Relaxed structures from a DFT study of these cases:
- tricarbonyl(2,3-dimethylbutadiene)ruthenium adsorbed on bare W(110)
- the reaction Ru(dmbd)(CO)3 → Ru(dmbd)(CO)2* + CO* (Ru(dmbd)(CO)3 = tricarbonyl(2,3-dimethylbutadiene)ruthenium) on bare W(110)
- the reaction Ru(dmbd)(CO)3 → C9H9O3Ru* + H* (by C-H scission; Ru(dmbd)(CO)3 = tricarbonyl(2,3-dimethylbutadiene)ruthenium) on bare W(110)

They can include metastable forms and reference structures, such as a clean host or a free molecule. Learned potentials proposed many of the starting structures, and made any amorphous part.

A slab (C9H10O3RuW64), relaxed in r2SCAN+rVV10 with the first 32 atoms held:
87
Lattice="10.9511 0 0 -3.6504 10.3248 0 0 0 27.5" pbc="T T F"
W 0.913 1.291 6
W 3.65 1.291 6
W 6.388 1.291 6
W 9.126 1.291 6
W 0 3.872 6
W 2.738 3.872 6
W 5.476 3.872 6
W 8.213 3.872 6
W -0.913 6.453 6
W 1.825 6.453 6
W 4.563 6.453 6
W 7.301 6.453 6
W -1.825 9.034 6
W 0.913 9.034 6
W 3.65 9.034 6
W 6.388 9.034 6
W 0 0 8.235
W 2.738 0 8.235
W 5.476 0 8.235
W 8.213 0 8.235
W -0.913 2.581 8.235
W 1.825 2.581 8.235
W 4.563 2.581 8.235
W 7.301 2.581 8.235
W -1.825 5.162 8.235
W 0.913 5.162 8.235
W 3.65 5.162 8.235
W 6.388 5.162 8.235
W -2.738 7.744 8.235
W 0 7.744 8.235
W 2.738 7.744 8.235
W 5.476 7.744 8.235
W 9.136 1.315 10.446
W -0.02 3.853 10.445
W 1.798 6.428 10.45
W 3.668 9.069 10.446
W 0.93 1.279 10.472
W 3.677 1.281 10.482
W 6.397 1.3 10.476
W 2.729 3.868 10.485
W 5.462 3.887 10.49
W 8.195 3.884 10.48
W -0.916 6.437 10.471
W 4.571 6.449 10.489
W 7.281 6.463 10.492
W -1.803 9.01 10.485
W 0.913 9.033 10.533
W 6.389 9.046 10.487
W 2.799 7.7 12.544
W 0.021 0.01 12.609
W 8.234 0.057 12.646
W 1.823 2.564 12.611
W 4.553 2.575 12.625
W 7.286 2.58 12.624
W 10.036 2.582 12.594
W 0.865 5.121 12.636
W -1.825 5.176 12.622
W -2.74 7.757 12.631
W 2.697 0.042 12.704
W 3.643 5.121 12.74
W 6.328 5.206 12.66
W 5.507 7.775 12.743
W 5.527 0.023 12.799
W -0.022 7.707 12.837
C 1.632 6.651 14.028
C 3.371 9.172 14.062
C 0.09 9.365 14.307
O 2.094 5.41 14.367
O 4.695 9.157 14.386
O -0.737 10.184 14.83
Ru 1.755 8.429 14.958
H 3.593 6.593 16.174
C 3.105 7.519 16.46
H 4.816 0.427 16.561
C 1.751 9.847 16.673
H 1.69 5.296 16.81
H 3.773 8.307 16.779
H 0.095 6.052 16.888
C 1.768 7.429 16.941
H 2.793 9.995 16.924
H -0.975 7.902 17.057
C 1.052 8.668 17.059
C 1.122 6.113 17.248
H -0.838 9.656 17.216
C -0.382 8.708 17.489
H 1.103 5.971 18.334
H -0.427 8.607 18.579

A slab (C9H10O3RuW64), relaxed in r2SCAN+rVV10 with the first 32 atoms held:
87
Lattice="10.9511 0 0 -3.6504 10.3248 0 0 0 27.5" pbc="T T F"
W 0.913 1.291 6
W 3.65 1.291 6
W 6.388 1.291 6
W 9.126 1.291 6
W 0 3.872 6
W 2.738 3.872 6
W 5.476 3.872 6
W 8.213 3.872 6
W -0.913 6.453 6
W 1.825 6.453 6
W 4.563 6.453 6
W 7.301 6.453 6
W -1.825 9.034 6
W 0.913 9.034 6
W 3.65 9.034 6
W 6.388 9.034 6
W 0 0 8.235
W 2.738 0 8.235
W 5.476 0 8.235
W 8.213 0 8.235
W -0.913 2.581 8.235
W 1.825 2.581 8.235
W 4.563 2.581 8.235
W 7.301 2.581 8.235
W -1.825 5.162 8.235
W 0.913 5.162 8.235
W 3.65 5.162 8.235
W 6.388 5.162 8.235
W -2.738 7.744 8.235
W 0 7.744 8.235
W 2.738 7.744 8.235
W 5.476 7.744 8.235
W -0.017 3.858 10.449
W 3.662 9.071 10.443
W 0.922 1.282 10.47
W 3.664 1.288 10.472
W 6.401 1.29 10.487
W 9.135 1.3 10.46
W 2.728 3.88 10.49
W 5.46 3.88 10.479
W 8.2 3.874 10.48
W -0.907 6.433 10.469
W 1.813 6.449 10.482
W 4.565 6.453 10.481
W 7.299 6.453 10.479
W -1.805 9.012 10.485
W 0.906 9.033 10.515
W 6.388 9.05 10.475
W 1.816 2.565 12.608
W 4.539 2.587 12.625
W 7.282 2.603 12.615
W 10.037 2.579 12.604
W -1.808 5.159 12.628
W 6.347 5.166 12.649
W -2.725 7.723 12.626
W 5.516 7.713 12.624
W 2.851 7.765 12.599
W 7.282 10.314 12.621
W 2.659 0.044 12.696
W 5.459 0.021 12.739
W 8.24 0.015 12.731
W 0.867 5.134 12.658
W 3.648 5.138 12.75
W -0.01 7.722 12.83
C 1.728 6.688 14.022
C 3.101 9.651 14.323
O 2.138 5.425 14.366
C -0.122 9.207 14.357
O -0.905 10.084 14.826
O 4.217 10.053 14.796
Ru 1.66 8.462 14.992
H 3.717 6.855 16.197
C 3.112 7.707 16.489
H 4.408 0.336 16.645
C 1.454 9.836 16.745
H 0.34 5.832 16.801
H 3.671 8.571 16.824
H 2.025 5.311 16.853
C 1.793 7.437 16.95
H -0.973 7.522 17.047
H 2.474 10.108 16.983
C 0.921 8.571 17.094
C 1.318 6.044 17.235
H -1.094 9.282 17.187
C -0.516 8.409 17.484
H 1.238 5.911 18.318
H -0.579 8.314 18.573

A slab (C9H10O3RuW64), relaxed in r2SCAN+rVV10 with the first 32 atoms held:
87
Lattice="10.9511 0 0 -3.6504 10.3248 0 0 0 27.5" pbc="T T F"
W 0.913 1.291 6
W 3.65 1.291 6
W 6.388 1.291 6
W 9.126 1.291 6
W 0 3.872 6
W 2.738 3.872 6
W 5.476 3.872 6
W 8.213 3.872 6
W -0.913 6.453 6
W 1.825 6.453 6
W 4.563 6.453 6
W 7.301 6.453 6
W -1.825 9.034 6
W 0.913 9.034 6
W 3.65 9.034 6
W 6.388 9.034 6
W 0 0 8.235
W 2.738 0 8.235
W 5.476 0 8.235
W 8.213 0 8.235
W -0.913 2.581 8.235
W 1.825 2.581 8.235
W 4.563 2.581 8.235
W 7.301 2.581 8.235
W -1.825 5.162 8.235
W 0.913 5.162 8.235
W 3.65 5.162 8.235
W 6.388 5.162 8.235
W -2.738 7.744 8.235
W 0 7.744 8.235
W 2.738 7.744 8.235
W 5.476 7.744 8.235
W 0.892 1.271 10.445
W 2.709 3.844 10.443
W 4.579 6.49 10.442
W 6.4 9.061 10.445
W 3.641 1.285 10.487
W 6.372 1.306 10.491
W 9.108 1.303 10.48
W -0.007 3.856 10.473
W 5.479 3.869 10.492
W 8.194 3.881 10.491
W -0.891 6.43 10.484
W 1.829 6.451 10.533
W 7.303 6.464 10.486
W -1.806 9.021 10.475
W 0.942 9.021 10.485
W 3.663 9.046 10.473
W 0 0.001 12.596
W 1.775 2.541 12.64
W -0.913 2.594 12.623
W 3.715 5.117 12.562
W -1.82 5.174 12.628
W -2.714 7.75 12.611
W 5.498 7.805 12.639
W -0.91 10.3 12.611
W 1.817 10.316 12.628
W 4.55 10.321 12.623
W 4.549 2.532 12.744
W 7.234 2.628 12.659
W 6.43 5.193 12.744
W -0.039 7.771 12.717
W 0.905 5.106 12.801
W 2.789 7.768 12.801
C 2.602 4.044 14.01
C 4.356 6.525 14.009
C 1.126 6.946 14.338
O 2.976 2.788 14.392
O 5.665 6.588 14.389
Ru 2.653 5.868 14.938
O 0.19 7.607 14.872
H 0.837 4.187 16.409
H 3.604 8.156 16.403
C 1.418 5.084 16.592
C 2.964 7.301 16.59
H 4.317 3.379 16.771
H 5.566 5.168 16.778
H 5.573 6.924 16.947
H 1.972 7.547 16.948
H 2.673 2.767 16.954
C 2.789 4.905 16.952
H 0.846 5.931 16.951
C 3.606 6.078 16.951
C 3.358 3.555 17.258
C 5.069 6.011 17.258
H 3.514 3.476 18.339
H 5.196 5.901 18.34

A slab (C9H10O3RuW64), relaxed in r2SCAN+rVV10 with the first 32 atoms held:
87
Lattice="10.9511 0 0 -3.6504 10.3248 0 0 0 27.5" pbc="T T F"
W 0.913 1.291 6
W 3.65 1.291 6
W 6.388 1.291 6
W 9.126 1.291 6
W 0 3.872 6
W 2.738 3.872 6
W 5.476 3.872 6
W 8.213 3.872 6
W -0.913 6.453 6
W 1.825 6.453 6
W 4.563 6.453 6
W 7.301 6.453 6
W -1.825 9.034 6
W 0.913 9.034 6
W 3.65 9.034 6
W 6.388 9.034 6
W 0 0 8.235
W 2.738 0 8.235
W 5.476 0 8.235
W 8.213 0 8.235
W -0.913 2.581 8.235
W 1.825 2.581 8.235
W 4.563 2.581 8.235
W 7.301 2.581 8.235
W -1.825 5.162 8.235
W 0.913 5.162 8.235
W 3.65 5.162 8.235
W 6.388 5.162 8.235
W -2.738 7.744 8.235
W 0 7.744 8.235
W 2.738 7.744 8.235
W 5.476 7.744 8.235
W 3.613 1.269 10.448
W 7.307 6.473 10.448
W 0.919 1.278 10.485
W 6.391 1.29 10.483
W 9.111 1.305 10.484
W 0.015 3.853 10.48
W 2.739 3.874 10.527
W 5.477 3.884 10.479
W 8.203 3.881 10.492
W -0.901 6.447 10.466
W 1.852 6.446 10.475
W 4.58 6.456 10.47
W -1.836 9.019 10.451
W 0.899 9.029 10.472
W 3.652 9.037 10.477
W 6.381 9.047 10.479
W 10.937 0.015 12.613
W 4.585 2.454 12.604
W 10.023 2.602 12.628
W -1.812 5.175 12.609
W -2.735 7.745 12.595
W 2.762 7.73 12.618
W 5.479 7.732 12.625
W 0.01 7.764 12.619
W 1.881 10.29 12.626
W 8.195 0.043 12.652
W 0.852 5.242 12.684
W 6.399 5.218 12.662
W -0.921 10.284 12.704
W 1.785 2.598 12.819
W 7.319 2.604 12.757
W 3.692 5.177 12.795
C 5.222 3.893 14.022
C 3.022 1.549 14.241
C 2.004 4.429 14.292
O 6.54 3.965 14.385
O 3.081 0.35 14.729
O 1.088 5.15 14.812
Ru 3.532 3.352 14.971
H 5.001 1.242 16.282
H 3.517 5.84 16.404
C 4.735 2.272 16.498
C 3.907 4.841 16.565
H 5.569 2.929 16.709
H 4.968 4.793 16.777
C 3.442 2.507 17.043
H 1.535 1.483 17.133
C 2.998 3.867 17.077
H 2.95 0.428 17.189
H 0.857 3.573 17.217
H 1.382 5.253 17.305
C 2.556 1.39 17.504
C 1.639 4.235 17.586
H 2.513 1.404 18.598
H 1.644 4.17 18.679

A slab (C9H10O3RuW64), relaxed in r2SCAN+rVV10 with the first 32 atoms held:
87
Lattice="10.9511 0 0 -3.6504 10.3248 0 0 0 27.5" pbc="T T F"
W 0.913 1.291 6
W 3.65 1.291 6
W 6.388 1.291 6
W 9.126 1.291 6
W 0 3.872 6
W 2.738 3.872 6
W 5.476 3.872 6
W 8.213 3.872 6
W -0.913 6.453 6
W 1.825 6.453 6
W 4.563 6.453 6
W 7.301 6.453 6
W -1.825 9.034 6
W 0.913 9.034 6
W 3.65 9.034 6
W 6.388 9.034 6
W 0 0 8.235
W 2.738 0 8.235
W 5.476 0 8.235
W 8.213 0 8.235
W -0.913 2.581 8.235
W 1.825 2.581 8.235
W 4.563 2.581 8.235
W 7.301 2.581 8.235
W -1.825 5.162 8.235
W 0.913 5.162 8.235
W 3.65 5.162 8.235
W 6.388 5.162 8.235
W -2.738 7.744 8.235
W 0 7.744 8.235
W 2.738 7.744 8.235
W 5.476 7.744 8.235
W 0.886 1.263 10.446
W 2.752 3.906 10.45
W 4.574 6.478 10.445
W 6.368 9.017 10.446
W 3.657 1.284 10.489
W 6.37 1.298 10.489
W 9.12 1.279 10.476
W 0.001 3.872 10.533
W 5.476 3.881 10.484
W 8.231 3.85 10.481
W -0.882 6.44 10.485
W 7.317 6.441 10.472
W 1.839 6.462 10.471
W -1.836 9.029 10.487
W 0.896 9.05 10.492
W 3.633 9.047 10.481
W 1.886 2.538 12.544
W 8.209 0.013 12.624
W 7.303 2.592 12.625
W 3.674 5.221 12.636
W 6.403 5.17 12.61
W -0.013 7.742 12.632
W 2.726 7.739 12.623
W 5.474 7.746 12.595
W 8.211 7.721 12.609
W 7.254 10.288 12.647
W 5.414 0.043 12.66
W 4.599 2.601 12.74
W 9.072 5.187 12.704
W -0.932 10.285 12.743
W 10.034 2.526 12.798
W 0.94 5.196 12.837
C 2.489 3.986 14.027
C 0.686 1.511 14.064
C -0.58 4.547 14.307
O 1.145 0.268 14.386
O 3.813 3.962 14.367
O -1.63 5.05 14.829
Ru 0.852 3.284 14.958
H 3.19 2.153 16.178
C 2.156 2.313 16.464
H 9.416 3.093 16.568
C -0.488 2.835 16.679
H 1.628 1.426 16.787
H 3.797 4.373 16.814
H -0.285 1.804 16.937
C 1.803 3.609 16.938
H 2.564 5.637 16.861
H 0.451 6.048 17.013
C 0.399 3.883 17.055
C 2.836 4.652 17.24
H -1.155 5.344 17.217
C -0.105 5.231 17.473
H 2.954 4.733 18.325
H -0.001 5.328 18.558

A slab (C9H10O3RuW64), relaxed in r2SCAN+rVV10 with the first 32 atoms held:
87
Lattice="10.9511 0 0 -3.6504 10.3248 0 0 0 27.5" pbc="T T F"
W 0.913 1.291 6
W 3.65 1.291 6
W 6.388 1.291 6
W 9.126 1.291 6
W 0 3.872 6
W 2.738 3.872 6
W 5.476 3.872 6
W 8.213 3.872 6
W -0.913 6.453 6
W 1.825 6.453 6
W 4.563 6.453 6
W 7.301 6.453 6
W -1.825 9.034 6
W 0.913 9.034 6
W 3.65 9.034 6
W 6.388 9.034 6
W 0 0 8.235
W 2.738 0 8.235
W 5.476 0 8.235
W 8.213 0 8.235
W -0.913 2.581 8.235
W 1.825 2.581 8.235
W 4.563 2.581 8.235
W 7.301 2.581 8.235
W -1.825 5.162 8.235
W 0.913 5.162 8.235
W 3.65 5.162 8.235
W 6.388 5.162 8.235
W -2.738 7.744 8.235
W 0 7.744 8.235
W 2.738 7.744 8.235
W 5.476 7.744 8.235
W 3.633 1.278 10.448
W 7.309 6.495 10.448
W 0.898 1.294 10.479
W 6.376 1.297 10.492
W 9.107 1.3 10.484
W -0.003 3.87 10.477
W 2.74 3.855 10.471
W 5.464 3.865 10.478
W 8.215 3.869 10.483
W 1.841 6.43 10.474
W -0.912 6.468 10.472
W 4.562 6.451 10.528
W 0.922 9.026 10.466
W 3.674 9.025 10.481
W 6.403 9.033 10.484
W -1.815 9.05 10.45
W 8.188 0.007 12.629
W 10.932 0.007 12.613
W 1.837 2.583 12.626
W -1.773 5.122 12.628
W 0.934 5.145 12.618
W 6.515 5.185 12.604
W -0.016 7.727 12.618
W -0.914 10.321 12.594
W 1.817 10.308 12.609
W 4.514 2.551 12.66
W 9.991 2.585 12.652
W -2.703 7.767 12.703
W 2.642 7.774 12.684
W 7.284 2.557 12.757
W 3.649 5.118 12.795
W 5.447 7.777 12.823
C 5.362 4.104 14.022
C 6.858 6.938 14.234
C 3.808 6.98 14.29
O 5.739 2.838 14.384
O 8.011 7.282 14.722
O 2.814 7.59 14.81
Ru 5.32 5.879 14.969
H 7.781 5.158 16.289
H 2.948 5.097 16.391
C 6.72 5.081 16.502
C 4.019 5.046 16.557
H 6.362 4.081 16.712
H 4.402 4.056 16.767
C 6.082 6.231 17.045
C 4.65 6.216 17.073
H 7.888 7.374 17.173
H 4.234 8.338 17.193
H 6.426 8.366 17.166
H 2.817 7.296 17.308
C 6.856 7.426 17.51
C 3.866 7.388 17.578
H 6.852 7.441 18.605
H 3.94 7.419 18.67

A slab (C9H10O3RuW64), relaxed in r2SCAN+rVV10 with the first 32 atoms held:
87
Lattice="10.9511 0 0 -3.6504 10.3248 0 0 0 27.5" pbc="T T F"
W 0.913 1.291 6
W 3.65 1.291 6
W 6.388 1.291 6
W 9.126 1.291 6
W 0 3.872 6
W 2.738 3.872 6
W 5.476 3.872 6
W 8.213 3.872 6
W -0.913 6.453 6
W 1.825 6.453 6
W 4.563 6.453 6
W 7.301 6.453 6
W -1.825 9.034 6
W 0.913 9.034 6
W 3.65 9.034 6
W 6.388 9.034 6
W 0 0 8.235
W 2.738 0 8.235
W 5.476 0 8.235
W 8.213 0 8.235
W -0.913 2.581 8.235
W 1.825 2.581 8.235
W 4.563 2.581 8.235
W 7.301 2.581 8.235
W -1.825 5.162 8.235
W 0.913 5.162 8.235
W 3.65 5.162 8.235
W 6.388 5.162 8.235
W -2.738 7.744 8.235
W 0 7.744 8.235
W 2.738 7.744 8.235
W 5.476 7.744 8.235
W -0.889 6.492 10.443
W 0.895 1.299 10.479
W 3.635 1.301 10.48
W 6.371 1.278 10.45
W 9.117 1.29 10.496
W 8.188 3.848 10.454
W -0.004 3.871 10.485
W 2.703 3.867 10.467
W 5.457 3.867 10.491
W 4.584 6.433 10.492
W 7.306 6.446 10.513
W 1.828 6.46 10.501
W -1.812 9.047 10.479
W 3.669 9.028 10.482
W 6.413 9.03 10.467
W 0.928 9.054 10.453
W 2.726 0.023 12.626
W 4.585 2.571 12.621
W -1.8 5.139 12.554
W 2.725 7.798 12.629
W 1.83 10.318 12.61
W 4.569 10.267 12.624
W 7.291 10.317 12.621
W 7.255 2.544 12.653
W 10.022 2.534 12.735
W 1.78 2.626 12.654
W 0.917 5.206 12.728
W 3.628 5.181 12.714
W 5.5 7.719 12.662
W -2.688 7.765 12.745
W 0.014 7.796 12.673
W 6.375 5.111 12.812
H 2.177 4.254 13.821
C 8.118 4.055 14.051
C -1.282 6.683 14.124
C 4.907 6.099 14.213
O 8.515 2.794 14.385
O 0.061 6.572 14.389
H 4.845 7.245 14.461
Ru 8.128 5.839 14.965
H 4.293 3.693 15.09
H 6.547 8.074 15.282
C 5.48 5.469 15.393
C 4.933 4.141 15.854
C 6.926 7.41 16.05
H 5.719 3.428 16.104
C 6.305 6.175 16.343
C -1.831 5.251 16.446
H 4.314 4.287 16.746
H 7.455 7.905 16.855
O -1.137 4.831 17.26
C 6.42 5.635 17.746
H 6.62 4.566 17.784
H 5.478 5.812 18.277
H 7.21 6.154 18.286

A slab (C9H10O3RuW64), relaxed in r2SCAN+rVV10 with the first 32 atoms held:
87
Lattice="10.9511 0 0 -3.6504 10.3248 0 0 0 27.5" pbc="T T F"
W 0.913 1.291 6
W 3.65 1.291 6
W 6.388 1.291 6
W 9.126 1.291 6
W 0 3.872 6
W 2.738 3.872 6
W 5.476 3.872 6
W 8.213 3.872 6
W -0.913 6.453 6
W 1.825 6.453 6
W 4.563 6.453 6
W 7.301 6.453 6
W -1.825 9.034 6
W 0.913 9.034 6
W 3.65 9.034 6
W 6.388 9.034 6
W 0 0 8.235
W 2.738 0 8.235
W 5.476 0 8.235
W 8.213 0 8.235
W -0.913 2.581 8.235
W 1.825 2.581 8.235
W 4.563 2.581 8.235
W 7.301 2.581 8.235
W -1.825 5.162 8.235
W 0.913 5.162 8.235
W 3.65 5.162 8.235
W 6.388 5.162 8.235
W -2.738 7.744 8.235
W 0 7.744 8.235
W 2.738 7.744 8.235
W 5.476 7.744 8.235
W 0.891 1.271 10.447
W 2.709 3.842 10.439
W 4.578 6.488 10.447
W 6.4 9.059 10.448
W 3.64 1.285 10.485
W 6.372 1.307 10.491
W 9.109 1.304 10.481
W -0.008 3.86 10.478
W 5.478 3.869 10.492
W 8.194 3.88 10.49
W -0.895 6.434 10.484
W 1.826 6.452 10.526
W 7.302 6.462 10.488
W -1.808 9.02 10.475
W 0.942 9.02 10.488
W 3.668 9.046 10.468
W -0.001 0.001 12.598
W 5.464 0.004 12.631
W 1.778 2.542 12.641
W 10.032 2.595 12.625
W 3.709 5.13 12.557
W -1.816 5.176 12.631
W -2.717 7.749 12.614
W 5.493 7.801 12.643
W -0.912 10.3 12.609
W 4.554 10.318 12.623
W 4.544 2.542 12.736
W 7.24 2.63 12.659
W 6.431 5.186 12.746
W -0.044 7.77 12.722
W 0.911 5.106 12.779
W 2.764 7.775 12.817
C 2.512 4.11 14.031
C 4.375 6.491 14.01
O 2.979 2.865 14.368
O 5.674 6.572 14.405
C 1.329 7.254 14.379
O 0.255 7.711 14.858
Ru 2.685 5.898 14.974
H 0.294 5.158 16.414
H 4.875 3.698 16.468
H 4.62 7.307 16.546
H 1.29 2.972 16.571
H 5.753 5.222 16.636
C 1.24 5.641 16.637
C 3.658 6.837 16.709
H 3.021 2.734 16.83
C 2.353 4.8 16.905
C 3.645 5.424 16.912
C 4.917 4.638 17.019
C 2.162 3.333 17.118
H 1.146 6.627 17.07
H 2.907 7.472 17.165
H 5.122 4.403 18.068
H 1.973 3.174 18.185
